Relaxed point defects in SiZrO4 (I41/a)

Each is one defect in a periodic cell, named by the atoms that it adds and removes. Nearby atoms may have rearranged, and its site needn't be the most stable one. Unless it was free, the lattice is the bulk crystal's, which may come from another functional.

One interstitial Ag atom (AgO64Si16Zr16, charge +1), loosely relaxed in r2SCAN:
97
Lattice="-9.477 0 0 0 -9.477 0 -4.7385 -4.7385 10.5342" pbc="T T T"
O -0.886 -4.254 0.144
O -3.631 -7.652 0.438
O -6.02 -4.324 0.45
O -8.099 -2.79 0.434
O -3.651 -2.783 0.446
O -6.029 -9.051 0.487
O -1.249 -8.975 0.503
O -8.268 -7.53 0.479
Zr -2.473 -6.276 1.244
Si -9.305 -3.514 1.201
Si -4.837 -8.351 1.341
Si -9.458 -8.278 1.322
Zr -7.125 -5.938 1.296
Si -4.852 -3.58 1.29
Zr -7.105 -1.169 1.304
Zr -2.372 -1.069 1.264
Ag -2.198 -3.827 1.737
O -10.092 -2.244 2.007
O -4.032 -9.558 2.112
O -8.718 -9.49 2.135
O -10.225 -7.052 2.125
O -5.521 -7.1 2.14
O -4.139 -4.869 2.102
O -8.764 -4.761 2.11
O -5.509 -2.354 2.154
O -6.358 -9.506 3.106
O -1.625 -9.513 3.104
O -7.873 -7.066 3.109
O -3.141 -7.145 3.082
O -6.408 -4.791 3.138
O -7.856 -2.331 3.129
O -3.081 -2.307 3.264
O -1.696 -4.837 3.506
Zr -9.448 -10.645 3.948
Si -7.117 -8.285 3.919
Zr -4.768 -10.681 3.959
Si -2.369 -8.319 3.966
Zr -9.48 -5.913 3.993
Zr -4.78 -5.93 3.959
Si -7.125 -3.555 3.962
Si -2.419 -3.502 4.249
O -8.332 -9.032 4.747
O -3.603 -9.062 4.756
O -5.893 -7.555 4.751
O -10.633 -7.543 4.763
O -8.348 -4.29 4.784
O -10.575 -2.766 4.849
O -5.899 -2.818 4.776
O -3.704 -4.296 4.857
O -8.331 -11.386 5.749
O -5.873 -9.937 5.73
O -8.342 -6.677 5.747
O -3.577 -6.68 5.745
O -3.541 -11.459 5.758
O -10.627 -9.899 5.75
O -5.903 -5.198 5.757
O -10.609 -5.165 5.861
Si -11.829 -10.661 6.587
Si -7.101 -10.66 6.562
Zr -9.482 -8.298 6.57
Zr -4.727 -8.315 6.556
Si -11.856 -5.932 6.608
Si -7.12 -5.944 6.568
Zr -4.773 -3.561 6.613
Zr -9.465 -3.542 6.609
O -11.099 -11.878 7.422
O -6.395 -11.907 7.376
O -12.583 -9.433 7.372
O -7.845 -9.428 7.37
O -11.108 -7.164 7.405
O -6.365 -7.169 7.371
O -12.613 -4.719 7.427
O -7.858 -4.725 7.396
O -5.494 -9.501 8.283
O -8.725 -11.889 8.382
O -4.026 -11.892 8.399
O -10.199 -9.448 8.382
O -4.02 -7.168 8.395
O -8.729 -7.148 8.364
O -10.217 -4.68 8.422
O -5.495 -4.701 8.37
Zr -7.118 -13.067 9.137
Zr -7.075 -8.305 9.127
Zr -11.868 -13.024 9.198
Si -9.477 -10.674 9.21
Si -4.754 -10.644 9.221
Zr -11.822 -8.3 9.17
Si -9.476 -5.932 9.196
Si -4.748 -5.924 9.192
O -10.69 -11.426 10.033
O -6.002 -11.428 10.006
O -8.226 -9.954 10.026
O -12.934 -9.946 9.976
O -10.697 -6.663 10.017
O -6.018 -6.607 9.995
O -13.033 -5.17 10.038
O -8.245 -5.187 10.008

One interstitial Ag atom (AgO64Si16Zr16, charge +3), loosely relaxed in r2SCAN:
97
Lattice="-9.477 0 0 0 -9.477 0 -4.7385 -4.7385 10.5342" pbc="T T T"
O -1.12 -4.411 0.323
O -3.592 -7.658 0.395
O -6.09 -4.366 0.431
O -8.198 -2.826 0.441
O -6.009 -9.093 0.475
O -1.211 -8.98 0.462
O -8.249 -7.585 0.477
O -3.458 -2.813 0.549
Zr -2.414 -6.231 1.097
Si -4.976 -3.393 1.068
Si -9.393 -3.634 1.168
Si -9.46 -8.273 1.331
Si -4.827 -8.321 1.292
Zr -7.143 -5.97 1.303
Zr -7.173 -1.164 1.318
Zr -2.336 -0.967 1.293
O -4.147 -4.74 1.983
Ag -2.471 -3.75 2.02
O -10.275 -2.463 2.032
O -8.792 -9.558 2.115
O -4.027 -9.501 2.109
O -5.491 -7.061 2.105
O -10.23 -7.023 2.083
O -8.789 -4.802 2.129
O -5.524 -2.297 2.134
O -6.409 -9.473 3.081
O -1.6 -9.443 3.089
O -7.899 -7.073 3.099
O -3.107 -7.041 3.056
O -6.392 -4.787 3.117
O -7.892 -2.327 3.111
O -3.084 -2.103 3.354
O -1.736 -4.596 3.572
Zr -4.833 -10.592 3.93
Si -7.132 -8.259 3.934
Si -2.376 -8.252 3.941
Zr -4.777 -5.918 3.947
Si -7.117 -3.544 3.938
Zr -9.438 -10.625 3.995
Zr -9.49 -5.878 3.984
Si -2.549 -3.2 4.522
O -3.595 -9.035 4.739
O -5.887 -7.546 4.736
O -8.327 -9.025 4.762
O -10.63 -7.507 4.757
O -8.33 -4.289 4.775
O -3.766 -4.262 4.824
O -5.902 -2.783 4.75
O -10.518 -2.705 4.912
O -3.361 -11.582 5.744
O -8.304 -11.388 5.745
O -5.836 -9.939 5.745
O -8.345 -6.67 5.732
O -3.567 -6.666 5.731
O -5.91 -5.203 5.745
O -10.605 -9.864 5.769
O -10.623 -5.145 5.807
Zr -4.707 -8.294 6.535
Si -11.74 -10.665 6.644
Si -7.079 -10.666 6.561
Zr -9.465 -8.287 6.574
Si -7.112 -5.964 6.555
Si -11.841 -5.936 6.599
Zr -4.797 -3.616 6.615
Zr -9.416 -3.547 6.602
O -6.371 -11.916 7.369
O -12.604 -9.487 7.374
O -7.837 -9.444 7.365
O -11.094 -7.152 7.433
O -6.352 -7.186 7.353
O -7.847 -4.758 7.407
O -12.589 -4.71 7.402
O -11.026 -11.889 7.466
O -5.478 -9.493 8.309
O -8.704 -11.919 8.375
O -3.988 -11.917 8.357
O -10.236 -9.479 8.363
O -8.689 -7.197 8.384
O -4.003 -7.195 8.362
O -10.22 -4.775 8.444
O -5.47 -4.742 8.375
Zr -7.11 -13.104 9.116
Zr -7.04 -8.341 9.108
Zr -11.845 -13.061 9.192
Si -9.491 -10.706 9.178
Si -4.745 -10.701 9.157
Zr -11.871 -8.358 9.151
Si -9.427 -5.98 9.206
Si -4.722 -5.967 9.192
O -5.99 -11.477 9.937
O -10.689 -11.452 10.034
O -13.021 -9.952 10.009
O -8.259 -9.938 9.985
O -5.952 -6.681 10.021
O -12.956 -5.246 10.006
O -8.209 -5.24 10.033
O -10.48 -6.861 10.17

One interstitial Ag atom (AgO64Si16Zr16, charge -1), loosely relaxed in r2SCAN:
97
Lattice="-9.477 0 0 0 -9.477 0 -4.7385 -4.7385 10.5342" pbc="T T T"
O -5.972 -4.376 0.43
O -1.237 -9.005 0.495
O -6.172 -8.834 0.511
O -8.343 -7.49 0.461
O -3.53 -7.538 0.467
O -1.223 -4.316 0.49
O -3.533 -2.943 0.477
O -8.239 -2.848 0.503
Ag -4.648 -1.005 1.043
Si -9.5 -8.262 1.307
Zr -7.108 -5.976 1.305
Zr -2.377 -5.921 1.317
Si -4.758 -3.708 1.298
Si -9.457 -3.618 1.308
Zr -7.24 -1.18 1.349
Si -4.706 -8.251 1.402
Zr -2.162 -1.169 1.44
O -8.754 -9.494 2.118
O -10.272 -7.083 2.148
O -3.993 -4.855 2.14
O -8.719 -4.843 2.107
O -5.464 -7.021 2.174
O -5.619 -2.667 2.227
O -10.14 -2.409 2.19
O -3.585 -8.952 2.59
O -6.369 -9.517 3.146
O -7.877 -7.121 3.102
O -1.579 -4.722 3.11
O -7.847 -2.308 3.15
O -1.487 -9.57 3.223
O -6.402 -4.864 3.151
O -3.069 -2.318 3.151
O -3.037 -6.818 3.273
Si -2.471 -8.31 3.835
Zr -4.699 -10.631 3.932
Zr -9.506 -5.951 3.948
Si -7.072 -3.561 3.91
Zr -9.444 -10.696 4.012
Si -7.111 -8.294 3.962
Zr -4.741 -5.912 3.977
Si -2.351 -3.555 3.964
O -10.651 -7.589 4.729
O -8.347 -4.284 4.713
O -8.324 -9.054 4.776
O -5.892 -7.554 4.777
O -3.583 -4.286 4.768
O -10.622 -2.811 4.805
O -5.881 -2.815 4.782
O -3.54 -9.036 4.915
O -8.328 -6.677 5.714
O -10.645 -5.191 5.733
O -8.32 -11.411 5.774
O -3.596 -11.415 5.776
O -10.604 -9.954 5.803
O -5.88 -9.917 5.773
O -3.653 -6.65 5.806
O -5.882 -5.172 5.764
Zr -9.508 -8.311 6.523
Si -7.113 -5.93 6.543
Zr -9.489 -3.549 6.548
Si -11.859 -10.663 6.591
Si -7.1 -10.658 6.585
Zr -4.734 -8.301 6.592
Si -11.874 -5.919 6.561
Zr -4.749 -3.547 6.573
O -7.876 -4.692 7.31
O -11.125 -11.892 7.406
O -6.373 -11.889 7.404
O -12.593 -9.453 7.439
O -7.854 -9.442 7.39
O -11.114 -7.14 7.364
O -6.374 -7.13 7.404
O -12.612 -4.7 7.395
O -8.756 -7.214 8.277
O -10.25 -4.671 8.307
O -8.754 -11.897 8.365
O -4.024 -11.883 8.395
O -10.22 -9.433 8.368
O -5.501 -9.436 8.405
O -4.002 -7.162 8.411
O -5.502 -4.707 8.397
Si -9.492 -5.945 8.973
Zr -11.872 -13.016 9.206
Zr -7.128 -13.021 9.181
Si -9.491 -10.668 9.18
Si -4.759 -10.663 9.225
Zr -11.85 -8.321 9.195
Zr -7.129 -8.297 9.209
Si -4.757 -5.933 9.21
O -8.182 -5.244 9.736
O -10.72 -6.642 9.885
O -10.728 -11.389 9.986
O -5.988 -11.4 10.03
O -13.013 -9.912 10.027
O -8.257 -9.947 9.999
O -5.939 -6.683 10.077
O -13.03 -5.188 10.051

One interstitial Ag atom (AgO64Si16Zr16, charge -3), loosely relaxed in r2SCAN:
97
Lattice="-9.477 0 0 0 -9.477 0 -4.7385 -4.7385 10.5342" pbc="T T T"
O -0.9 -4.378 0.346
O -5.947 -9.055 0.449
O -1.152 -8.948 0.45
O -3.573 -7.603 0.467
O -8.175 -7.543 0.511
O -6.028 -4.237 0.458
O -8.201 -2.8 0.471
O -4.744 -1.842 0.641
Ag -2.656 -3.437 1.152
Si -9.403 -8.285 1.321
Si -4.774 -8.302 1.319
Zr -2.369 -6.019 1.291
Zr -7.065 -5.931 1.314
Si -9.362 -3.537 1.316
Zr -6.992 -1.262 1.266
Zr -2.439 -0.935 1.273
Si -4.858 -3.504 1.365
O -8.698 -9.542 2.112
O -10.13 -7.057 2.15
O -10.193 -2.359 2.12
O -4.064 -9.452 2.238
O -5.567 -7.172 2.164
O -4.288 -4.98 2.189
O -8.669 -4.767 2.153
O -5.709 -2.678 2.554
O -6.385 -9.596 3.14
O -1.603 -9.482 3.117
O -7.865 -7.119 3.143
O -3.098 -7.099 3.13
O -7.919 -2.336 3.143
O -6.461 -4.94 3.233
O -1.643 -4.772 3.178
O -3.098 -2.288 3.254
Zr -9.487 -10.681 3.916
Si -7.107 -8.341 3.924
Zr -4.753 -5.957 3.939
Zr -9.438 -5.905 3.936
Si -7.031 -3.531 3.873
Zr -4.762 -10.692 4.007
Si -2.348 -8.29 3.964
Si -2.364 -3.556 4.035
O -8.325 -9.067 4.764
O -3.555 -9.056 4.793
O -10.582 -7.555 4.751
O -5.885 -7.61 4.756
O -8.304 -4.28 4.753
O -3.607 -4.298 4.801
O -10.601 -2.827 4.81
O -5.933 -2.838 4.911
O -10.618 -9.939 5.743
O -5.865 -9.946 5.747
O -3.559 -6.684 5.736
O -8.345 -11.411 5.768
O -3.588 -11.43 5.802
O -8.336 -6.668 5.776
O -10.603 -5.197 5.767
O -5.831 -5.237 5.771
Si -7.096 -10.696 6.548
Si -11.816 -10.695 6.583
Zr -9.453 -8.323 6.576
Zr -4.707 -8.304 6.555
Si -11.815 -5.964 6.571
Si -7.089 -5.928 6.554
Zr -9.43 -3.603 6.588
Zr -4.734 -3.586 6.602
O -11.083 -7.235 7.298
O -11.082 -11.922 7.395
O -6.347 -11.879 7.41
O -12.562 -9.467 7.372
O -7.816 -9.455 7.353
O -6.379 -7.17 7.36
O -12.543 -4.743 7.402
O -7.798 -4.694 7.357
O -8.731 -11.929 8.342
O -10.206 -9.495 8.347
O -5.397 -9.487 8.322
O -3.999 -7.145 8.34
O -5.457 -4.697 8.344
O -3.963 -11.927 8.403
O -10.136 -4.734 8.463
O -8.767 -7.22 8.564
Zr -11.858 -8.331 9.148
Zr -7.01 -8.319 9.097
Zr -11.785 -13.089 9.203
Zr -7.072 -13.01 9.183
Si -9.447 -10.701 9.171
Si -4.691 -10.681 9.218
Si -4.711 -5.909 9.185
Si -9.51 -6.014 9.485
O -11.105 -6.579 9.696
O -8.186 -10.001 9.913
O -8.119 -5.136 9.94
O -10.654 -11.414 10.031
O -5.924 -11.42 10.001
O -12.907 -9.977 10
O -5.922 -6.645 9.969
O -13.041 -5.114 10.032

One interstitial Ag atom (AgO64Si16Zr16, charge -2, atomic moments summing to 0.9 μB), loosely relaxed in r2SCAN:
97
Lattice="-9.477 0 0 0 -9.477 0 -4.7385 -4.7385 10.5342" pbc="T T T"
O -0.913 -4.389 0.353
O -5.962 -9.05 0.461
O -1.157 -8.969 0.461
O -3.561 -7.618 0.46
O -8.182 -7.539 0.506
O -6.032 -4.24 0.46
O -8.202 -2.797 0.482
O -4.782 -1.843 0.643
Ag -2.677 -3.434 1.169
Si -9.399 -8.294 1.316
Si -4.773 -8.297 1.315
Zr -2.353 -6.051 1.288
Zr -7.07 -5.933 1.307
Si -9.372 -3.541 1.32
Zr -7.014 -1.254 1.255
Zr -2.433 -0.951 1.281
Si -4.887 -3.472 1.362
O -8.686 -9.545 2.11
O -5.539 -7.135 2.148
O -10.201 -2.349 2.113
O -4.055 -9.451 2.227
O -10.128 -7.075 2.154
O -4.231 -4.912 2.18
O -8.668 -4.771 2.152
O -5.733 -2.652 2.552
O -6.372 -9.591 3.138
O -1.614 -9.501 3.116
O -7.853 -7.115 3.138
O -3.096 -7.1 3.126
O -7.933 -2.341 3.15
O -6.438 -4.929 3.219
O -1.641 -4.762 3.157
O -3.114 -2.298 3.262
Zr -9.472 -10.68 3.923
Si -7.1 -8.338 3.925
Zr -9.432 -5.911 3.936
Zr -4.74 -5.944 3.936
Si -7.029 -3.532 3.875
Zr -4.755 -10.694 4.018
Si -2.349 -8.296 3.962
Si -2.359 -3.559 4.04
O -10.584 -7.557 4.747
O -8.323 -9.065 4.76
O -3.563 -9.059 4.786
O -5.874 -7.604 4.751
O -8.295 -4.289 4.754
O -3.595 -4.308 4.808
O -10.596 -2.819 4.806
O -5.921 -2.836 4.905
O -10.612 -9.932 5.746
O -3.561 -6.691 5.74
O -8.339 -11.414 5.768
O -3.585 -11.43 5.802
O -5.864 -9.939 5.755
O -8.335 -6.677 5.777
O -10.602 -5.192 5.758
O -5.828 -5.236 5.767
Si -11.813 -10.692 6.583
Si -7.094 -10.697 6.557
Zr -9.457 -8.321 6.579
Zr -4.708 -8.301 6.552
Si -11.812 -5.96 6.567
Si -7.087 -5.932 6.551
Zr -9.428 -3.601 6.589
Zr -4.728 -3.589 6.603
O -11.077 -7.23 7.295
O -11.075 -11.919 7.394
O -6.343 -11.885 7.409
O -12.57 -9.459 7.363
O -7.821 -9.455 7.359
O -6.372 -7.177 7.355
O -12.543 -4.747 7.405
O -7.798 -4.701 7.359
O -5.408 -9.492 8.321
O -4.005 -7.153 8.345
O -5.46 -4.702 8.347
O -8.719 -11.92 8.351
O -3.96 -11.928 8.399
O -10.21 -9.493 8.351
O -10.132 -4.729 8.464
O -8.763 -7.225 8.57
Zr -11.859 -8.334 9.143
Zr -7.008 -8.327 9.109
Zr -11.785 -13.086 9.196
Zr -7.079 -13.027 9.173
Si -9.445 -10.694 9.179
Si -4.695 -10.688 9.215
Si -4.717 -5.916 9.189
Si -9.518 -6.017 9.474
O -11.12 -6.573 9.687
O -8.192 -9.986 9.94
O -10.654 -11.415 10.032
O -5.929 -11.438 9.995
O -12.915 -9.973 9.996
O -5.934 -6.648 9.976
O -13.049 -5.115 10.041
O -8.129 -5.146 9.956

One interstitial Ag atom (AgO64Si16Zr16, atomic moments summing to 0.8 μB), loosely relaxed in r2SCAN:
97
Lattice="-9.477 0 0 0 -9.477 0 -4.7385 -4.7385 10.5342" pbc="T T T"
O -0.896 -4.268 0.158
O -3.686 -7.691 0.397
O -6.046 -4.322 0.446
O -8.122 -2.797 0.441
O -3.698 -2.805 0.413
O -6.046 -9.064 0.499
O -1.257 -8.958 0.504
O -8.257 -7.542 0.48
Zr -2.411 -6.311 1.148
Si -9.329 -3.523 1.219
Si -4.846 -8.355 1.344
Si -9.459 -8.285 1.319
Zr -7.131 -5.945 1.3
Si -4.881 -3.581 1.291
Zr -7.124 -1.178 1.31
Zr -2.382 -1.093 1.286
Ag -2.267 -3.854 1.714
O -8.725 -9.503 2.13
O -4.056 -9.548 2.143
O -10.193 -7.071 2.149
O -5.532 -7.103 2.14
O -4.195 -4.855 2.111
O -8.757 -4.773 2.108
O -10.087 -2.281 2.054
O -5.519 -2.344 2.15
O -6.376 -9.512 3.118
O -1.624 -9.512 3.126
O -7.861 -7.062 3.117
O -3.127 -7.121 3.091
O -6.422 -4.793 3.147
O -7.849 -2.329 3.14
O -3.085 -2.299 3.267
O -1.634 -4.768 3.532
Zr -9.453 -10.642 3.946
Si -7.115 -8.28 3.927
Zr -4.757 -5.927 3.933
Zr -4.764 -10.663 3.959
Si -2.368 -8.3 3.959
Zr -9.489 -5.91 3.982
Si -7.125 -3.554 3.97
Si -2.408 -3.479 4.251
O -8.337 -9.021 4.749
O -3.596 -9.052 4.763
O -5.884 -7.554 4.751
O -10.635 -7.534 4.777
O -8.351 -4.281 4.793
O -5.891 -2.819 4.775
O -3.687 -4.293 4.856
O -10.582 -2.736 4.882
O -8.324 -11.38 5.744
O -5.872 -9.931 5.731
O -8.334 -6.671 5.745
O -3.539 -11.453 5.756
O -10.619 -9.892 5.768
O -3.579 -6.668 5.751
O -5.899 -5.195 5.753
O -10.593 -5.168 5.881
Zr -4.722 -8.307 6.548
Si -11.825 -10.662 6.589
Si -7.098 -10.656 6.564
Zr -9.484 -8.291 6.569
Si -11.849 -5.931 6.608
Si -7.116 -5.935 6.568
Zr -4.77 -3.562 6.611
Zr -9.458 -3.536 6.616
O -11.095 -11.877 7.426
O -6.389 -11.902 7.372
O -12.586 -9.437 7.373
O -7.84 -9.419 7.364
O -11.115 -7.169 7.405
O -6.365 -7.163 7.373
O -12.602 -4.718 7.428
O -7.853 -4.72 7.396
O -5.486 -9.486 8.277
O -8.728 -11.879 8.358
O -3.998 -11.892 8.368
O -10.2 -9.443 8.389
O -8.736 -7.151 8.351
O -4.02 -7.163 8.388
O -10.206 -4.678 8.439
O -5.491 -4.707 8.364
Zr -7.081 -8.302 9.138
Zr -7.124 -13.057 9.17
Zr -11.863 -13.03 9.201
Si -9.482 -10.681 9.201
Si -4.722 -10.641 9.181
Zr -11.831 -8.299 9.172
Si -9.473 -5.944 9.207
Si -4.753 -5.924 9.191
O -10.698 -11.425 10.026
O -5.933 -11.446 9.96
O -8.212 -9.976 9.997
O -12.926 -9.948 9.961
O -10.717 -6.661 10.009
O -6.005 -6.625 9.996
O -13.036 -5.173 10.036
O -8.233 -5.229 10.011

One interstitial Ag atom (AgO64Si16Zr16, charge +2, atomic moments summing to 0.9 μB), loosely relaxed in r2SCAN:
97
Lattice="-9.477 0 0 0 -9.477 0 -4.7385 -4.7385 10.5342" pbc="T T T"
O -1.088 -4.365 0.336
O -3.601 -7.651 0.413
O -6.072 -4.332 0.431
O -8.19 -2.817 0.424
O -6.016 -9.073 0.473
O -1.227 -8.992 0.478
O -8.259 -7.561 0.465
O -3.575 -2.838 0.498
Zr -2.41 -6.237 1.125
Si -9.382 -3.566 1.209
Si -4.913 -3.563 1.236
Si -9.457 -8.28 1.32
Si -4.828 -8.329 1.303
Zr -7.152 -5.956 1.296
Zr -7.138 -1.186 1.285
Zr -2.353 -1.021 1.285
O -4.162 -4.874 2.027
Ag -2.408 -3.774 1.983
O -10.178 -2.328 2.033
O -8.738 -9.519 2.116
O -4.029 -9.52 2.109
O -5.521 -7.095 2.121
O -10.222 -7.032 2.088
O -8.781 -4.773 2.133
O -5.502 -2.338 2.129
O -6.388 -9.498 3.089
O -1.598 -9.462 3.086
O -7.886 -7.059 3.1
O -3.109 -7.073 3.062
O -6.391 -4.78 3.118
O -7.859 -2.328 3.11
O -3.073 -2.158 3.324
O -1.678 -4.635 3.608
Zr -4.812 -10.615 3.933
Si -7.126 -8.268 3.91
Si -2.367 -8.275 3.942
Zr -4.776 -5.941 3.943
Si -7.113 -3.546 3.948
Zr -9.429 -10.633 3.958
Zr -9.494 -5.871 3.992
Si -2.507 -3.27 4.477
O -3.59 -9.052 4.74
O -8.323 -9.022 4.748
O -5.889 -7.563 4.741
O -10.63 -7.513 4.754
O -8.323 -4.285 4.786
O -3.754 -4.288 4.817
O -5.889 -2.797 4.759
O -10.51 -2.702 4.908
O -3.36 -11.593 5.715
O -8.297 -11.381 5.74
O -8.348 -6.667 5.737
O -3.572 -6.672 5.731
O -5.907 -5.211 5.748
O -5.824 -9.952 5.755
O -10.606 -9.865 5.76
O -10.606 -5.15 5.85
Zr -4.718 -8.299 6.547
Si -11.755 -10.665 6.618
Si -7.08 -10.663 6.566
Zr -9.467 -8.285 6.565
Si -7.117 -5.959 6.56
Si -11.845 -5.938 6.597
Zr -4.793 -3.61 6.608
Zr -9.421 -3.54 6.609
O -6.374 -11.915 7.374
O -12.612 -9.488 7.36
O -7.837 -9.436 7.364
O -11.11 -7.172 7.402
O -6.366 -7.183 7.364
O -12.599 -4.714 7.403
O -7.842 -4.744 7.404
O -11.036 -11.873 7.462
O -5.489 -9.478 8.328
O -8.703 -11.903 8.376
O -3.998 -11.909 8.351
O -10.225 -9.465 8.368
O -8.723 -7.173 8.381
O -4.01 -7.178 8.365
O -10.21 -4.709 8.423
O -5.484 -4.735 8.372
Zr -7.119 -13.099 9.129
Zr -7.08 -8.324 9.129
Zr -11.852 -13.048 9.19
Si -9.491 -10.695 9.183
Si -4.741 -10.686 9.165
Zr -11.853 -8.321 9.16
Si -9.474 -5.952 9.2
Si -4.739 -5.958 9.196
O -5.984 -11.47 9.949
O -10.69 -11.437 10.037
O -8.246 -9.953 9.993
O -12.999 -9.95 9.994
O -10.662 -6.721 10.045
O -5.983 -6.671 10.012
O -13.003 -5.205 10.016
O -8.237 -5.228 10.027
